Relaxed structures from a DFT study of B on Si's site at the Lomer edge dislocation in Si (Fd-3m)

They can include metastable forms and reference structures, such as a clean host or a free molecule. Learned potentials proposed many of the starting structures, and made any amorphous part.

The defect in the dipole's cell (BSi559, charge -1), relaxed in r2SCAN:
560
Lattice="19.118 -19.3038 -1.9265 19.1181 19.3038 1.9234 0 0 15.3992" pbc="T T T"
Si 29.312 -4.43 -0.198
Si 26.726 -0.606 -0.056
Si 31.899 -0.606 -0.056
Si 19.191 -17.251 -0.004
Si 17.375 -15.854 -0.007
Si 21.21 -15.867 -0.003
Si 15.893 -11.682 -0.002
Si 19.627 -11.741 -0.003
Si 23.471 -11.729 -0.002
Si 12.126 -11.558 -0.002
Si 25.45 -10.361 -0.004
Si 10.194 -10.293 -0.001
Si 14.049 -10.294 -0.002
Si 17.782 -10.32 -0.002
Si 21.55 -10.345 -0.003
Si 8.272 -6.472 -0.001
Si 12.115 -6.471 -0.001
Si 15.828 -6.308 -0.002
Si 19.536 -6.192 -0.003
Si 23.407 -6.158 -0.005
Si 27.39 -5.985 -0.028
Si 31.234 -5.985 -0.028
Si 10.193 -5.238 -0.001
Si 6.489 -5.022 -0.001
Si 13.899 -5.022 -0.001
Si 17.582 -4.815 -0.002
Si 21.402 -4.805 -0.004
Si 25.304 -4.735 -0.015
Si 33.321 -4.736 -0.014
Si 9.002 -1.242 -0.001
Si 11.385 -1.243 -0.001
Si 5.405 -0.764 -0.001
Si 14.981 -0.764 -0.002
Si 1.529 -0.71 -0.002
Si 18.859 -0.71 -0.003
Si 22.742 -0.67 -0.008
Si 35.883 -0.67 -0.009
Si 18.843 -18.594 1.923
Si 17.572 -14.493 1.919
Si 21.393 -14.495 1.922
Si 19.525 -13.111 1.921
Si 23.394 -13.132 1.922
Si 15.824 -12.995 1.923
Si 10.194 -9.013 1.924
Si 14.05 -9.01 1.924
Si 17.785 -8.983 1.923
Si 21.555 -8.952 1.922
Si 25.462 -8.915 1.914
Si 29.312 -8.911 1.918
Si 8.261 -7.748 1.924
Si 12.126 -7.747 1.924
Si 15.894 -7.623 1.923
Si 19.63 -7.56 1.922
Si 23.474 -7.563 1.919
Si 27.389 -7.451 1.899
Si 10.193 -3.991 1.924
Si 6.581 -3.72 1.924
Si 13.806 -3.72 1.924
Si 17.393 -3.458 1.923
Si 21.223 -3.434 1.921
Si 25.177 -3.34 1.914
Si 33.448 -3.341 1.914
Si 29.313 -3.12 1.864
Si 8.504 -2.476 1.924
Si 11.883 -2.477 1.924
Si 4.983 -2.098 1.925
Si 15.404 -2.097 1.923
Si 19.204 -2.053 1.923
Si 23.067 -2.022 1.92
Si 35.556 -2.021 1.919
Si 27.076 -1.894 1.913
Si 31.549 -1.894 1.913
Si 7.937 1.897 1.924
Si 12.45 1.897 1.924
Si 3.934 2.022 1.924
Si 16.454 2.022 1.923
Si 20.315 2.052 1.921
Si 24.122 2.079 1.908
Si 34.502 2.08 1.907
Si 27.623 2.469 1.917
Si 31.002 2.468 1.918
Si 10.193 3.114 1.924
Si 6.041 3.345 1.924
Si 14.346 3.345 1.924
Si 18.296 3.437 1.923
Si 22.132 3.449 1.919
Si 25.704 3.717 1.921
Si 32.92 3.717 1.921
Si 29.312 3.983 1.919
Si 8.259 7.491 1.923
Si 12.129 7.491 1.923
Si 16.034 7.574 1.924
Si 19.88 7.562 1.923
Si 23.613 7.622 1.922
Si 27.38 7.745 1.922
Si 10.194 8.939 1.921
Si 14.055 8.943 1.923
Si 17.955 8.957 1.924
Si 21.724 8.984 1.923
Si 25.457 9.009 1.923
Si 23.678 12.995 1.923
Si 16.099 13.145 1.922
Si 19.969 13.112 1.923
Si 18.103 14.499 1.922
Si 21.923 14.488 1.923
Si 19.194 -17.25 3.849
Si 21.212 -15.865 3.848
Si 17.383 -15.845 3.848
Si 15.893 -11.682 3.848
Si 19.626 -11.743 3.848
Si 23.473 -11.725 3.845
Si 12.125 -11.561 3.849
Si 25.454 -10.355 3.841
Si 10.194 -10.294 3.849
Si 14.049 -10.296 3.848
Si 17.782 -10.32 3.848
Si 21.55 -10.345 3.847
Si 8.272 -6.472 3.849
Si 12.115 -6.471 3.849
Si 15.827 -6.309 3.848
Si 19.534 -6.193 3.847
Si 23.402 -6.162 3.846
Si 27.356 -6.029 3.842
Si 31.268 -6.029 3.842
Si 10.193 -5.238 3.849
Si 6.489 -5.022 3.849
Si 13.898 -5.022 3.848
Si 17.58 -4.815 3.848
Si 21.398 -4.805 3.847
Si 25.294 -4.734 3.843
Si 33.331 -4.735 3.843
Si 29.312 -4.563 3.821
Si 9.002 -1.242 3.849
Si 11.385 -1.243 3.849
Si 5.408 -0.764 3.849
Si 14.979 -0.764 3.848
Si 1.535 -0.709 3.849
Si 18.853 -0.709 3.848
Si 22.728 -0.669 3.846
Si 35.896 -0.669 3.844
Si 26.67 -0.55 3.842
Si 31.955 -0.55 3.841
Si 7.544 0.547 3.849
Si 12.843 0.547 3.849
Si 3.6 0.669 3.85
Si 16.787 0.669 3.848
Si 20.663 0.71 3.847
Si 24.538 0.762 3.846
Si 34.087 0.763 3.845
Si 28.121 1.244 3.847
Si 30.503 1.244 3.848
Si 10.194 4.577 3.849
Si 6.169 4.744 3.849
Si 14.218 4.744 3.849
Si 18.113 4.809 3.848
Si 21.934 4.809 3.844
Si 25.609 5.02 3.846
Si 33.015 5.02 3.846
Si 29.312 5.232 3.843
Si 8.231 6.042 3.848
Si 12.156 6.042 3.848
Si 16.11 6.171 3.849
Si 19.981 6.192 3.847
Si 23.682 6.309 3.847
Si 27.392 6.468 3.846
Si 31.232 6.469 3.845
Si 17.951 10.35 3.848
Si 21.721 10.321 3.848
Si 25.456 10.293 3.848
Si 14.044 10.389 3.84
Si 16.032 11.74 3.845
Si 19.875 11.743 3.847
Si 23.612 11.681 3.848
Si 12.117 11.853 3.826
Si 22.112 15.845 3.848
Si 18.283 15.87 3.847
Si 20.302 17.251 3.847
Si 18.842 -18.594 5.774
Si 17.573 -14.493 5.777
Si 21.395 -14.493 5.773
Si 19.526 -13.11 5.774
Si 23.397 -13.128 5.772
Si 15.824 -12.995 5.774
Si 10.194 -9.013 5.774
Si 14.05 -9.01 5.773
Si 17.784 -8.983 5.773
Si 21.554 -8.953 5.772
Si 25.454 -8.926 5.772
Si 29.312 -8.92 5.772
Si 8.261 -7.748 5.774
Si 12.126 -7.747 5.773
Si 15.894 -7.623 5.773
Si 19.629 -7.561 5.773
Si 23.472 -7.564 5.772
Si 27.378 -7.473 5.772
Si 10.193 -3.992 5.774
Si 6.582 -3.72 5.774
Si 13.806 -3.72 5.774
Si 17.391 -3.459 5.773
Si 21.219 -3.435 5.773
Si 25.168 -3.341 5.772
Si 33.457 -3.342 5.772
Si 29.313 -3.114 5.772
Si 8.505 -2.477 5.774
Si 11.882 -2.477 5.774
Si 4.984 -2.098 5.775
Si 15.403 -2.097 5.773
Si 19.201 -2.053 5.773
Si 23.061 -2.02 5.773
Si 35.563 -2.02 5.772
Si 27.062 -1.893 5.772
Si 31.563 -1.893 5.772
Si 7.937 1.898 5.774
Si 12.449 1.898 5.774
Si 3.935 2.023 5.774
Si 16.452 2.023 5.774
Si 20.312 2.054 5.773
Si 24.109 2.094 5.773
Si 34.516 2.095 5.772
Si 27.625 2.477 5.772
Si 31 2.477 5.773
Si 10.193 3.115 5.774
Si 6.042 3.346 5.774
Si 14.345 3.346 5.774
Si 18.293 3.439 5.774
Si 22.123 3.458 5.774
Si 25.702 3.721 5.773
Si 32.922 3.721 5.772
Si 29.312 3.993 5.772
Si 8.259 7.492 5.772
Si 12.129 7.492 5.772
Si 16.032 7.578 5.771
Si 19.88 7.56 5.773
Si 23.612 7.621 5.773
Si 27.381 7.743 5.773
Si 10.194 8.939 5.77
Si 14.052 8.949 5.768
Si 17.955 8.957 5.773
Si 21.723 8.984 5.773
Si 25.457 9.007 5.773
Si 23.679 12.995 5.773
Si 16.105 13.141 5.772
Si 19.971 13.11 5.773
Si 18.107 14.499 5.772
Si 21.925 14.488 5.773
Si 19.192 -17.251 7.7
Si 17.375 -15.854 7.702
Si 21.211 -15.866 7.697
Si 15.893 -11.682 7.699
Si 19.628 -11.741 7.699
Si 23.474 -11.725 7.7
Si 12.126 -11.558 7.699
Si 25.454 -10.355 7.703
Si 10.194 -10.293 7.699
Si 14.049 -10.294 7.699
Si 17.783 -10.319 7.699
Si 21.551 -10.344 7.698
Si 8.272 -6.472 7.699
Si 12.115 -6.472 7.698
Si 15.827 -6.309 7.698
Si 19.534 -6.193 7.698
Si 23.402 -6.163 7.699
Si 27.356 -6.029 7.702
Si 31.268 -6.029 7.703
Si 10.193 -5.238 7.699
Si 6.489 -5.022 7.699
Si 13.898 -5.022 7.699
Si 17.58 -4.815 7.698
Si 21.398 -4.805 7.699
Si 25.294 -4.734 7.701
Si 33.331 -4.735 7.701
Si 29.312 -4.563 7.724
Si 9.002 -1.243 7.699
Si 11.385 -1.243 7.699
Si 5.408 -0.764 7.7
Si 14.979 -0.764 7.698
Si 1.535 -0.709 7.7
Si 18.853 -0.709 7.699
Si 22.729 -0.669 7.7
Si 35.896 -0.669 7.699
Si 26.67 -0.55 7.703
Si 31.955 -0.55 7.703
Si 7.544 0.547 7.699
Si 12.843 0.547 7.699
Si 3.6 0.669 7.7
Si 16.787 0.669 7.698
Si 20.663 0.71 7.699
Si 24.538 0.762 7.7
Si 34.087 0.763 7.699
Si 28.121 1.244 7.697
Si 30.503 1.244 7.698
Si 10.194 4.579 7.699
Si 6.17 4.746 7.699
Si 14.218 4.745 7.699
Si 18.111 4.811 7.699
Si 21.933 4.81 7.702
Si 25.608 5.02 7.699
Si 33.016 5.02 7.699
Si 29.312 5.233 7.701
Si 8.231 6.044 7.699
Si 12.156 6.044 7.699
Si 16.107 6.175 7.699
Si 19.98 6.193 7.7
Si 23.682 6.309 7.698
Si 27.392 6.469 7.699
Si 31.232 6.469 7.698
Si 17.952 10.349 7.699
Si 21.722 10.321 7.698
Si 25.456 10.293 7.697
Si 14.052 10.377 7.699
Si 16.034 11.739 7.699
Si 19.876 11.743 7.698
Si 23.612 11.681 7.697
Si 12.128 11.831 7.699
Si 22.114 15.844 7.698
Si 18.286 15.869 7.698
Si 20.304 17.251 7.698
Si 18.835 -18.596 9.624
Si 17.573 -14.493 9.624
Si 21.393 -14.495 9.623
Si 19.526 -13.11 9.623
Si 23.395 -13.132 9.622
Si 15.823 -12.996 9.624
Si 10.194 -9.012 9.624
Si 14.05 -9.009 9.624
Si 17.785 -8.982 9.624
Si 21.556 -8.952 9.623
Si 25.462 -8.914 9.631
Si 29.312 -8.911 9.627
Si 8.261 -7.747 9.624
Si 12.126 -7.747 9.624
Si 15.894 -7.622 9.624
Si 19.63 -7.56 9.624
Si 23.474 -7.563 9.626
Si 27.389 -7.45 9.645
Si 10.193 -3.992 9.624
Si 6.581 -3.72 9.624
Si 13.806 -3.72 9.623
Si 17.393 -3.458 9.623
Si 21.223 -3.434 9.624
Si 25.177 -3.34 9.63
Si 33.448 -3.341 9.63
Si 8.505 -2.476 9.623
Si 11.883 -2.477 9.624
Si 4.983 -2.098 9.624
Si 15.404 -2.098 9.623
Si 19.204 -2.053 9.624
Si 23.068 -2.022 9.626
Si 35.556 -2.022 9.625
Si 27.076 -1.894 9.632
Si 31.548 -1.894 9.631
Si 7.937 1.898 9.624
Si 12.45 1.898 9.624
Si 3.934 2.023 9.625
Si 16.454 2.023 9.624
Si 20.314 2.053 9.625
Si 24.122 2.08 9.638
Si 34.503 2.08 9.636
Si 27.623 2.469 9.626
Si 31.002 2.468 9.627
Si 10.193 3.115 9.624
Si 6.041 3.346 9.624
Si 14.345 3.345 9.624
Si 18.295 3.438 9.623
Si 22.131 3.449 9.628
Si 25.704 3.717 9.624
Si 32.92 3.717 9.623
Si 29.312 3.983 9.626
Si 8.259 7.492 9.625
Si 12.129 7.492 9.625
Si 16.032 7.578 9.626
Si 19.879 7.562 9.624
Si 23.612 7.622 9.623
Si 27.38 7.745 9.623
Si 10.194 8.939 9.628
Si 14.052 8.949 9.63
Si 17.954 8.959 9.625
Si 21.723 8.985 9.623
Si 25.456 9.009 9.623
Si 23.679 12.995 9.623
Si 16.105 13.141 9.625
Si 19.972 13.11 9.624
Si 18.107 14.499 9.624
Si 21.925 14.488 9.623
Si 29.313 -3.12 9.681
Si 19.192 -17.251 11.548
Si 17.377 -15.852 11.547
Si 21.21 -15.867 11.547
Si 15.893 -11.682 11.548
Si 19.627 -11.741 11.547
Si 23.471 -11.729 11.547
Si 12.125 -11.559 11.548
Si 25.45 -10.36 11.548
Si 10.194 -10.293 11.549
Si 14.049 -10.295 11.548
Si 17.782 -10.32 11.548
Si 21.55 -10.345 11.547
Si 8.272 -6.471 11.549
Si 12.115 -6.471 11.549
Si 15.828 -6.308 11.548
Si 19.536 -6.191 11.548
Si 23.407 -6.158 11.55
Si 10.193 -5.237 11.549
Si 6.489 -5.022 11.549
Si 13.899 -5.022 11.549
Si 17.582 -4.815 11.548
Si 21.403 -4.805 11.549
Si 9.002 -1.242 11.548
Si 11.385 -1.243 11.549
Si 5.405 -0.764 11.55
Si 14.981 -0.764 11.548
Si 18.859 -0.71 11.549
Si 7.543 0.546 11.549
Si 12.844 0.546 11.549
Si 3.596 0.668 11.55
Si 16.791 0.668 11.548
Si 20.671 0.708 11.549
Si 28.123 1.232 11.549
Si 30.502 1.231 11.55
Si 10.194 4.577 11.549
Si 6.169 4.745 11.549
Si 14.218 4.744 11.549
Si 18.113 4.809 11.548
Si 21.933 4.81 11.549
Si 25.61 5.019 11.549
Si 33.014 5.019 11.548
Si 29.312 5.234 11.548
Si 8.231 6.042 11.55
Si 12.156 6.042 11.55
Si 16.11 6.171 11.549
Si 19.98 6.193 11.549
Si 23.683 6.308 11.548
Si 27.392 6.469 11.548
Si 31.232 6.47 11.547
Si 21.721 10.322 11.548
Si 25.455 10.294 11.548
Si 17.95 10.351 11.55
Si 19.875 11.743 11.549
Si 23.611 11.682 11.548
Si 22.112 15.845 11.548
Si 18.283 15.87 11.55
Si 20.302 17.251 11.548
Si 27.39 -5.985 11.573
Si 31.235 -5.985 11.573
Si 25.304 -4.735 11.559
Si 33.321 -4.736 11.559
Si 1.529 -0.709 11.551
Si 22.741 -0.67 11.554
Si 35.883 -0.67 11.552
Si 26.726 -0.606 11.601
Si 31.899 -0.606 11.6
Si 24.573 0.735 11.563
Si 34.052 0.736 11.561
Si 14.044 10.389 11.557
Si 16.032 11.74 11.553
Si 12.117 11.853 11.572
Si 29.312 -4.43 11.742
Si 18.835 -18.596 13.471
Si 17.573 -14.493 13.471
Si 21.393 -14.495 13.472
Si 19.526 -13.111 13.472
Si 23.395 -13.132 13.472
Si 15.823 -12.996 13.473
Si 10.194 -9.012 13.473
Si 14.05 -9.01 13.473
Si 17.784 -8.983 13.473
Si 21.554 -8.953 13.472
Si 25.455 -8.925 13.472
Si 29.312 -8.91 13.472
Si 8.261 -7.747 13.474
Si 12.126 -7.747 13.473
Si 15.894 -7.622 13.473
Si 19.629 -7.561 13.472
Si 23.472 -7.565 13.472
Si 27.375 -7.464 13.472
Si 10.193 -3.991 13.474
Si 6.579 -3.719 13.474
Si 13.808 -3.719 13.473
Si 17.4 -3.457 13.472
Si 21.245 -3.431 13.472
Si 25.247 -3.32 13.472
Si 33.378 -3.321 13.472
B 29.313 -3.188 13.472
Si 8.503 -2.476 13.473
Si 11.884 -2.477 13.474
Si 4.978 -2.099 13.474
Si 15.408 -2.098 13.473
Si 19.215 -2.054 13.473
Si 23.101 -2.026 13.472
Si 27.294 -2.032 13.472
Si 31.331 -2.032 13.472
Si 35.523 -2.026 13.471
Si 7.937 1.897 13.473
Si 12.45 1.897 13.473
Si 3.934 2.022 13.474
Si 16.454 2.022 13.473
Si 20.315 2.052 13.473
Si 24.118 2.082 13.473
Si 34.507 2.082 13.471
Si 27.626 2.471 13.471
Si 30.999 2.47 13.472
Si 10.193 3.114 13.474
Si 6.041 3.345 13.473
Si 14.346 3.345 13.474
Si 18.296 3.437 13.473
Si 22.13 3.451 13.473
Si 25.704 3.715 13.472
Si 32.92 3.715 13.472
Si 29.312 3.987 13.472
Si 8.259 7.491 13.474
Si 12.129 7.491 13.474
Si 16.034 7.574 13.473
Si 19.88 7.562 13.473
Si 23.613 7.622 13.472
Si 27.381 7.745 13.472
Si 10.194 8.939 13.476
Si 14.055 8.943 13.475
Si 17.955 8.957 13.474
Si 21.724 8.984 13.473
Si 25.457 9.009 13.473
Si 23.678 12.996 13.473
Si 16.099 13.145 13.476
Si 19.969 13.112 13.474
Si 18.103 14.499 13.475
Si 21.923 14.488 13.473
Si 7.542 0.546 15.398
Si 12.844 0.546 15.398
Si 3.596 0.668 15.398
Si 16.791 0.668 15.397
Si 20.671 0.708 15.396
Si 24.573 0.735 15.382
Si 34.052 0.736 15.381
Si 28.123 1.232 15.394
Si 30.502 1.231 15.395
Si 10.194 4.577 15.398
Si 6.169 4.744 15.398
Si 14.218 4.743 15.398
Si 18.113 4.809 15.398
Si 21.933 4.81 15.397
Si 25.61 5.019 15.396
Si 33.014 5.019 15.395
Si 29.312 5.234 15.396
Si 8.231 6.042 15.398
Si 12.156 6.041 15.398
Si 16.11 6.171 15.398
Si 19.98 6.193 15.398
Si 23.683 6.308 15.397
Si 27.392 6.469 15.397
Si 31.232 6.47 15.396
Si 17.952 10.35 15.398
Si 21.722 10.321 15.397
Si 25.456 10.294 15.397
Si 14.051 10.379 15.398
Si 16.034 11.738 15.398
Si 19.876 11.742 15.398
Si 23.612 11.681 15.397
Si 12.131 11.84 15.399
Si 22.105 15.846 15.398
Si 18.261 15.873 15.398
Si 20.29 17.249 15.398
